Relaxed structures: Fm-3m Au(100) on Pnma NdScO3(101)

8 cells of Au(100) on 1 of NdScO3(101), with [010] along [010]; the film is strained by −2.2% and −2.7% in the plane and +3.8% along its normal. The learned potential PET-MAD placed the film on the substrate, for up to three pairs of terminations. DFT then relaxed up to 6 Å on each side of the interface, with the rest of the substrate held and the rest of the film rigid, and the same atoms of each slab alone.

The interface (48 Au, 20 Nd, 60 O and 20 Sc atoms), relaxed in r2SCAN+rVV10:
148
Lattice="8.0038 0 0 0 8.0393 0 0 0 46.08" pbc="T T F"
O 2.001 2.743 6.791
Nd 2 4.778 7.633
Nd 2.001 0.82 7.826
O 0.358 6.884 7.94
O 3.641 6.89 7.94
O 4.557 3.765 8.093
O 7.451 3.767 8.093
Nd 6.003 5.589 8.247
Nd 6.003 1.866 8.259
O 6.004 7.78 9.431
O 0.377 1.428 9.536
O 3.632 1.429 9.533
O 2.002 4.022 9.792
Sc 4.01 7.438 9.935
Sc 7.997 7.436 9.933
Sc 0.011 3.464 10.062
Sc 3.993 3.466 10.064
O 6.003 2.838 10.335
O 4.476 5.459 10.43
O 7.541 5.458 10.436
O 2.002 7.269 10.517
Nd 2.002 1.309 11.798
Nd 2.001 5.334 11.905
O 0.427 3.095 12.08
O 3.574 3.099 12.08
O 4.396 7.883 12.056
O 7.612 7.884 12.056
Nd 6.006 5.758 12.216
Nd 6.005 1.596 12.325
O 6.003 3.797 13.503
O 0.458 5.544 13.686
O 3.544 5.544 13.686
O 2.001 0.112 13.825
Sc 0 3.544 14.101
Sc 4.002 3.544 14.101
Sc 0 7.564 14.101
Sc 4.002 7.564 14.101
O 6.003 6.976 14.377
O 4.459 1.544 14.517
O 7.546 1.544 14.517
O 2.001 3.291 14.699
Nd 2.001 5.455 15.822
Nd 2.001 1.319 15.943
O 4.459 4.039 16.103
O 7.546 4.039 16.103
O 0.458 7.228 16.116
O 3.544 7.228 16.116
Nd 6.003 1.908 16.276
Nd 6.003 5.811 16.397
O 6.003 7.975 17.52
O 0.458 1.683 17.703
O 3.544 1.683 17.703
O 2.001 4.29 17.842
Sc 0 3.703 18.118
Sc 4.002 3.703 18.118
Sc 0 7.722 18.118
Sc 4.002 7.722 18.118
O 6.003 3.115 18.394
O 4.459 5.723 18.533
O 7.546 5.723 18.533
O 2.001 7.47 18.716
Nd 2.001 1.594 19.838
Nd 2.001 5.497 19.96
O 4.459 0.178 20.12
O 7.546 0.178 20.12
O 0.458 3.366 20.132
O 3.544 3.366 20.132
Nd 6.003 6.086 20.293
Nd 6.003 1.95 20.414
O 6.003 4.134 21.535
O 0.467 5.869 21.749
O 3.535 5.869 21.75
O 2.001 0.47 21.875
Sc 0.002 3.843 22.089
Sc 4.001 3.843 22.089
Sc 0.011 7.897 22.146
Sc 3.991 7.897 22.146
O 4.488 1.855 22.492
O 7.517 1.855 22.491
O 6.003 7.267 22.454
O 2.001 3.608 22.607
Nd 2.001 5.72 23.847
Nd 2.002 1.764 24.021
O 4.424 4.261 24.089
O 7.585 4.261 24.089
O 0.551 7.606 24.177
O 3.45 7.607 24.178
Nd 6.004 2.192 24.306
Nd 6.005 5.938 24.418
O 6.004 0.089 25.495
O 2.003 4.055 25.483
O 0.205 1.893 25.595
O 3.8 1.893 25.595
Sc 4.098 7.994 26.047
Sc 7.91 7.994 26.047
Sc 0.085 3.923 26.063
Sc 3.92 3.924 26.063
O 6.005 3.681 26.245
O 4.184 5.972 26.243
O 7.827 5.972 26.243
Au 2.006 7.941 28.413
Au 6.007 3.778 28.496
Au 0.022 5.942 28.504
Au 3.99 5.943 28.505
Au 0.06 1.839 28.572
Au 3.952 1.839 28.573
Au 2.006 3.853 28.581
Au 6.008 7.978 28.623
Au 4.033 3.914 30.628
Au 7.984 3.914 30.627
Au 2.006 5.896 30.639
Au 6.008 5.874 30.61
Au 6.009 1.902 30.716
Au 0.02 7.876 30.699
Au 3.993 7.876 30.699
Au 2.006 1.878 30.762
Au 4.018 1.883 32.828
Au 8.001 1.883 32.828
Au 2.007 3.898 32.831
Au 6.009 3.896 32.838
Au 0.001 5.881 32.813
Au 4.014 5.881 32.813
Au 6.009 7.889 32.832
Au 2.007 7.886 32.862
Au 2.007 1.871 34.967
Au 6.009 1.871 34.967
Au 0.007 3.88 34.967
Au 4.008 3.88 34.967
Au 2.007 5.89 34.967
Au 6.009 5.89 34.967
Au 0.007 7.9 34.967
Au 4.008 7.9 34.967
Au 0.003 1.865 37.115
Au 4.005 1.865 37.115
Au 2.004 3.875 37.115
Au 6.006 3.875 37.115
Au 0.003 5.885 37.115
Au 4.005 5.885 37.115
Au 2.004 7.895 37.115
Au 6.006 7.895 37.115
Au 2.005 1.866 39.255
Au 6.007 1.866 39.255
Au 0.004 3.876 39.255
Au 4.006 3.876 39.255
Au 2.005 5.885 39.255
Au 6.007 5.885 39.255
Au 0.004 7.895 39.255
Au 4.006 7.895 39.255

The strained slab of Fm-3m Au(100) alone (48 Au atoms), relaxed in r2SCAN+rVV10:
48
Lattice="8.0038 0 0 0 8.0393 0 0 0 24" pbc="T T F"
Au 0.015 1.854 6.684
Au 4.015 1.854 6.684
Au 2.015 3.865 6.684
Au 6.017 3.864 6.683
Au 0.014 5.874 6.684
Au 4.016 5.874 6.684
Au 2.015 7.884 6.684
Au 6.017 7.885 6.684
Au 2.014 1.855 8.791
Au 6.016 1.855 8.79
Au 0.013 3.865 8.79
Au 4.014 3.865 8.789
Au 2.014 5.875 8.79
Au 6.016 5.874 8.789
Au 0.013 7.884 8.79
Au 4.014 7.884 8.79
Au 0.011 1.856 10.936
Au 4.014 1.855 10.936
Au 2.013 3.865 10.936
Au 6.014 3.865 10.935
Au 0.012 5.874 10.935
Au 4.014 5.875 10.935
Au 2.013 7.884 10.937
Au 6.015 7.884 10.936
Au 2.012 1.855 13.065
Au 6.014 1.855 13.065
Au 0.011 3.865 13.065
Au 4.013 3.865 13.065
Au 2.012 5.875 13.065
Au 6.014 5.875 13.065
Au 0.011 7.885 13.065
Au 4.013 7.885 13.065
Au 0.008 1.85 15.213
Au 4.01 1.85 15.213
Au 2.009 3.86 15.213
Au 6.011 3.86 15.213
Au 0.008 5.87 15.213
Au 4.01 5.87 15.213
Au 2.009 7.88 15.213
Au 6.011 7.88 15.213
Au 2.009 1.851 17.352
Au 6.011 1.851 17.352
Au 0.008 3.86 17.352
Au 4.01 3.86 17.352
Au 2.009 5.87 17.352
Au 6.011 5.87 17.352
Au 0.008 7.88 17.352
Au 4.01 7.88 17.352

The interface (48 Au, 20 Nd, 60 O and 20 Sc atoms), relaxed in r2SCAN+rVV10:
148
Lattice="8.0038 0 0 0 8.0393 0 0 0 46.08" pbc="T T F"
O 4.148 5.357 7.02
O 7.839 5.355 7.019
O 1.999 7.581 7.072
Sc 4.019 7.372 7.173
Sc 7.984 7.371 7.174
Sc 0.087 3.422 7.273
Sc 3.914 3.421 7.272
O 4.236 1.444 7.407
O 7.769 1.445 7.408
O 2.002 3.339 7.673
O 6.001 7.408 7.729
Nd 2 1.162 8.971
Nd 2.007 5.432 9.018
O 4.529 3.627 9.127
O 7.473 3.625 9.127
Nd 6.003 1.415 9.155
Nd 6.007 5.596 9.205
O 0.376 7.106 9.185
O 3.625 7.113 9.185
O 6.002 7.638 10.676
O 0.458 1.384 10.798
O 3.542 1.385 10.798
O 1.999 3.93 10.836
Sc 4.042 3.382 11.165
Sc 7.962 3.381 11.163
Sc 4.024 7.441 11.207
Sc 7.981 7.438 11.207
O 6.002 2.809 11.453
O 4.396 5.413 11.547
O 7.61 5.412 11.547
O 2.001 7.152 11.781
Nd 2.001 1.277 12.903
Nd 2.001 5.18 13.025
O 0.458 3.05 13.198
O 3.544 3.05 13.198
O 4.459 7.9 13.185
O 7.546 7.9 13.185
Nd 6.003 5.769 13.358
Nd 6.003 1.633 13.479
O 6.003 3.797 14.601
O 0.458 5.544 14.784
O 3.544 5.544 14.784
O 2.001 0.112 14.923
Sc 0 3.544 15.2
Sc 4.002 3.544 15.2
Sc 0 7.564 15.2
Sc 4.002 7.564 15.2
O 6.003 6.976 15.476
O 4.459 1.544 15.615
O 7.546 1.544 15.615
O 2.001 3.291 15.798
Nd 2.001 5.455 16.92
Nd 2.001 1.319 17.041
O 4.459 4.039 17.202
O 7.546 4.039 17.202
O 0.458 7.228 17.214
O 3.544 7.228 17.214
Nd 6.003 1.908 17.374
Nd 6.003 5.811 17.496
O 6.003 7.975 18.618
O 0.458 1.683 18.801
O 3.544 1.683 18.801
O 2.001 4.29 18.94
Sc 0 3.703 19.216
Sc 4.002 3.703 19.216
Sc 0 7.722 19.216
Sc 4.002 7.722 19.216
O 6.003 3.115 19.492
O 4.459 5.723 19.631
O 7.546 5.723 19.631
O 2.001 7.47 19.814
Nd 2 1.613 20.889
Nd 2.001 5.497 21.037
O 4.441 0.208 21.2
O 7.559 0.203 21.199
O 0.453 3.382 21.237
O 3.55 3.373 21.238
Nd 5.999 6.032 21.396
Nd 6.003 1.959 21.522
O 6.001 4.064 22.692
O 0.473 5.863 22.787
O 3.559 5.858 22.756
O 2.001 0.497 22.915
Sc 0.016 7.866 23.206
Sc 3.978 7.858 23.193
Sc 0.046 3.885 23.269
Sc 3.951 3.881 23.273
O 5.998 7.322 23.421
O 4.407 1.869 23.742
O 7.584 1.877 23.717
O 1.998 3.581 23.968
Nd 2.025 1.395 25.047
Nd 1.969 5.711 25.1
O 0.531 7.547 25.148
O 3.449 7.498 25.144
O 4.488 4.48 25.206
O 7.507 4.5 25.201
Nd 6.017 2.547 25.319
Nd 5.966 6.304 25.446
O 5.864 0.535 26.534
Au 4.541 1.578 28.012
Au 2.648 3.576 27.967
Au 2.638 7.54 28.045
Au 0.716 1.625 28.072
Au 0.733 5.509 28.117
Au 6.703 3.601 28.221
Au 4.62 5.525 28.199
Au 6.866 7.551 28.177
Au 2.707 1.55 30.183
Au 6.676 1.554 30.24
Au 4.666 3.52 30.232
Au 4.681 7.604 30.2
Au 0.699 3.558 30.312
Au 2.671 5.572 30.281
Au 6.69 5.623 30.256
Au 0.701 7.606 30.263
Au 0.68 1.558 32.399
Au 4.676 1.55 32.394
Au 2.691 3.566 32.404
Au 6.66 3.582 32.39
Au 0.667 5.585 32.423
Au 4.678 5.585 32.38
Au 2.678 7.602 32.388
Au 6.668 7.604 32.396
Au 2.668 1.565 34.53
Au 6.67 1.565 34.53
Au 0.667 3.574 34.53
Au 4.669 3.574 34.53
Au 2.668 5.584 34.53
Au 6.67 5.584 34.53
Au 0.667 7.594 34.53
Au 4.669 7.594 34.53
Au 0.664 1.559 36.678
Au 4.666 1.559 36.678
Au 2.665 3.569 36.678
Au 6.667 3.569 36.678
Au 0.664 5.579 36.678
Au 4.666 5.579 36.678
Au 2.665 7.589 36.678
Au 6.667 7.589 36.678
Au 2.665 1.56 38.818
Au 6.667 1.56 38.818
Au 0.664 3.57 38.818
Au 4.666 3.57 38.818
Au 2.665 5.579 38.818
Au 6.667 5.579 38.818
Au 0.664 7.589 38.818
Au 4.666 7.589 38.818

The interface (48 Au, 20 Nd, 60 O and 20 Sc atoms), relaxed in r2SCAN+rVV10:
148
Lattice="8.0038 0 0 0 8.0393 0 0 0 48" pbc="T T F"
O 4.573 3.626 7.389
O 7.425 3.628 7.389
Nd 6.005 1.806 7.673
Nd 6 5.289 7.745
O 6.003 7.574 8.468
O 0.049 1.425 9.085
O 3.952 1.425 9.086
Sc 0.08 3.462 9.316
Sc 3.921 3.46 9.32
O 2 3.775 9.511
Sc 4.037 7.547 9.515
Sc 7.968 7.547 9.515
O 6.003 3.201 9.737
O 4.387 5.516 9.675
O 7.62 5.517 9.675
O 2.001 7.362 9.895
Nd 2.002 1.492 11.155
Nd 2.002 5.354 11.242
O 4.498 7.816 11.417
O 7.508 7.817 11.418
O 0.301 3.073 11.483
O 3.701 3.075 11.483
Nd 6.005 1.749 11.608
Nd 6.005 5.652 11.565
O 6.003 3.802 12.965
O 0.458 5.544 13.047
O 3.544 5.544 13.047
O 2.001 0.112 13.186
Sc 0 3.544 13.462
Sc 4.002 3.544 13.462
Sc 0 7.564 13.462
Sc 4.002 7.564 13.462
O 6.003 6.976 13.739
O 4.459 1.544 13.878
O 7.546 1.544 13.878
O 2.001 3.291 14.061
Nd 2.001 5.455 15.183
Nd 2.001 1.319 15.304
O 4.459 4.039 15.464
O 7.546 4.039 15.464
O 0.458 7.228 15.477
O 3.544 7.228 15.477
Nd 6.003 1.908 15.637
Nd 6.003 5.811 15.759
O 6.003 7.975 16.881
O 0.458 1.683 17.064
O 3.544 1.683 17.064
O 2.001 4.29 17.203
Sc 0 3.703 17.479
Sc 4.002 3.703 17.479
Sc 0 7.722 17.479
Sc 4.002 7.722 17.479
O 6.003 3.115 17.755
O 4.459 5.723 17.894
O 7.546 5.723 17.894
O 2.001 7.47 18.077
Nd 2.001 1.594 19.2
Nd 2.001 5.497 19.321
O 4.459 0.178 19.481
O 7.546 0.178 19.481
O 0.458 3.366 19.494
O 3.544 3.366 19.494
Nd 6.003 6.086 19.654
Nd 6.003 1.95 19.775
O 6.003 4.114 20.897
O 0.458 5.861 21.08
O 3.544 5.861 21.08
O 2.001 0.429 21.219
Sc 0 3.861 21.496
Sc 4.002 3.861 21.496
Sc 0 7.881 21.496
Sc 4.002 7.881 21.496
O 6.003 7.293 21.772
O 4.451 1.856 21.93
O 7.556 1.856 21.93
O 2.001 3.594 22.029
Nd 2.001 1.686 23.331
Nd 2.001 5.651 23.281
O 4.322 4.407 23.456
O 7.682 4.406 23.456
O 0.528 7.598 23.51
O 3.473 7.599 23.51
Nd 6.003 2.107 23.696
Nd 6.003 5.981 23.78
O 6.003 0.101 24.938
O 0.378 1.935 25.16
O 3.623 1.935 25.161
O 2 4.236 25.215
O 6.002 3.632 25.428
Sc 0.026 7.943 25.399
Sc 3.976 7.944 25.399
Sc 4.095 3.995 25.571
Sc 7.91 3.995 25.571
O 4.08 6.025 25.82
O 7.924 6.025 25.819
O 2 7.924 26.3
Nd 2 2.138 27.022
Nd 2 5.725 27.12
O 0.526 3.815 27.523
O 3.475 3.815 27.523
Au 6.002 1.689 29.682
Au 4.025 3.779 29.658
Au 7.979 3.779 29.659
Au 6.002 5.868 29.698
Au 4.003 7.798 29.742
Au 8 7.798 29.742
Au 2 1.666 29.982
Au 2 5.879 30.057
Au 6 3.775 31.711
Au 4.047 1.808 31.92
Au 7.956 1.809 31.92
Au 2 3.767 31.926
Au 4.058 5.752 31.939
Au 7.945 5.751 31.939
Au 6.002 7.805 31.912
Au 1.999 7.812 32.1
Au 1.999 1.802 34.115
Au 6.001 1.794 34.081
Au 4.022 3.782 34.065
Au 7.98 3.782 34.065
Au 1.999 5.764 34.111
Au 6.001 5.773 34.088
Au 4.025 7.803 34.087
Au 7.976 7.803 34.087
Au 4 1.773 36.224
Au 8.002 1.773 36.224
Au 1.999 3.783 36.224
Au 6 3.783 36.224
Au 4 5.793 36.224
Au 8.002 5.793 36.224
Au 1.999 7.803 36.224
Au 6 7.803 36.224
Au 1.995 1.768 38.372
Au 5.997 1.768 38.372
Au 3.996 3.778 38.372
Au 7.998 3.778 38.372
Au 1.995 5.788 38.372
Au 5.997 5.788 38.372
Au 3.996 7.798 38.372
Au 7.998 7.798 38.372
Au 3.997 1.768 40.512
Au 7.999 1.768 40.512
Au 1.996 3.778 40.512
Au 5.998 3.778 40.512
Au 3.997 5.788 40.512
Au 7.999 5.788 40.512
Au 1.996 7.798 40.512
Au 5.998 7.798 40.512

The slab of Pnma NdScO3(101) alone (20 Nd, 60 O and 20 Sc atoms), relaxed in r2SCAN+rVV10:
100
Lattice="8.0038 0 0 0 8.0393 0 0 0 33.6" pbc="T T F"
O 4.573 3.626 6.712
O 7.425 3.628 6.711
Nd 6.005 1.806 6.995
Nd 6 5.289 7.067
O 6.003 7.574 7.791
O 0.049 1.425 8.408
O 3.952 1.425 8.409
Sc 0.08 3.462 8.638
Sc 3.921 3.46 8.642
O 2 3.775 8.833
Sc 4.037 7.547 8.837
Sc 7.968 7.547 8.838
O 4.387 5.516 8.998
O 7.62 5.517 8.998
O 6.003 3.201 9.06
O 2.001 7.362 9.218
Nd 2.002 1.492 10.477
Nd 2.002 5.354 10.564
O 4.498 7.816 10.739
O 7.508 7.817 10.74
O 0.301 3.073 10.805
O 3.701 3.075 10.805
Nd 6.005 1.749 10.931
Nd 6.005 5.652 10.887
O 6.003 3.802 12.288
O 0.458 5.544 12.37
O 3.544 5.544 12.37
O 2.001 0.112 12.509
Sc 0 3.544 12.785
Sc 4.002 3.544 12.785
Sc 0 7.564 12.785
Sc 4.002 7.564 12.785
O 6.003 6.976 13.061
O 4.459 1.544 13.2
O 7.546 1.544 13.2
O 2.001 3.291 13.383
Nd 2.001 5.455 14.505
Nd 2.001 1.319 14.627
O 4.459 4.039 14.787
O 7.546 4.039 14.787
O 0.458 7.228 14.799
O 3.544 7.228 14.799
Nd 6.003 1.908 14.96
Nd 6.003 5.811 15.081
O 6.003 7.975 16.203
O 0.458 1.683 16.386
O 3.544 1.683 16.386
O 2.001 4.29 16.525
Sc 0 3.703 16.801
Sc 4.002 3.703 16.801
Sc 0 7.722 16.801
Sc 4.002 7.722 16.801
O 6.003 3.115 17.078
O 4.459 5.723 17.217
O 7.546 5.723 17.217
O 2.001 7.47 17.399
Nd 2.001 1.594 18.522
Nd 2.001 5.497 18.643
O 4.459 0.178 18.803
O 7.546 0.178 18.803
O 0.458 3.366 18.816
O 3.544 3.366 18.816
Nd 6.003 6.086 18.976
Nd 6.003 1.95 19.097
O 6.003 4.114 20.22
O 0.458 5.861 20.403
O 3.544 5.861 20.403
O 2.001 0.429 20.542
Sc 0 3.861 20.818
Sc 4.002 3.861 20.818
Sc 0 7.881 20.818
Sc 4.002 7.881 20.818
O 6.003 7.293 21.094
O 4.449 1.853 21.252
O 7.557 1.853 21.252
O 2.001 3.592 21.334
Nd 2.001 1.696 22.641
Nd 2.001 5.645 22.588
O 4.326 4.401 22.772
O 7.679 4.401 22.772
O 0.535 7.599 22.839
O 3.466 7.599 22.839
Nd 6.003 2.095 23.016
Nd 6.003 5.971 23.118
O 6.003 0.101 24.301
O 0.41 1.923 24.485
O 3.591 1.923 24.485
O 2.001 4.269 24.504
O 6.003 3.61 24.744
Sc 0.05 7.932 24.726
Sc 3.952 7.932 24.726
Sc 4.097 3.984 24.911
Sc 7.909 3.984 24.911
O 4.084 6.022 25.151
O 7.921 6.022 25.151
O 2.001 7.902 25.806
Nd 2.001 2.186 26.344
Nd 2.001 5.604 26.468
O 0.56 3.805 26.82
O 3.441 3.805 26.82
